Relaxed surfaces of LiF2Ta6C6 (P-4m2)

Miller indices refer to the conventional cell with roughly a = 3.1 Å, c = 17.4 Å. A slab's termination, or an adsorbate's site, needn't be the most stable one. Unless it was free, the lattice is the bulk crystal's, which may come from another functional.

A (001) slab (6 C, 2 F, 1 Li and 6 Ta atoms), relaxed in r2SCAN:
15
Lattice="3.1302 0 0 0 3.1302 0 0 0 30.0584" pbc="T T F"
C 0 1.565 7.412
Ta 1.565 0 7.635
C 1.565 0 9.73
Ta 0 1.565 9.746
Ta 1.565 0 11.935
C 0 1.565 11.966
F 1.565 0 14.008
Li 0 0 15.029
F 0 1.565 16.051
C 1.565 0 18.093
Ta 0 1.565 18.123
Ta 1.565 0 20.312
C 0 1.565 20.329
Ta 0 1.565 22.423
C 1.565 0 22.646
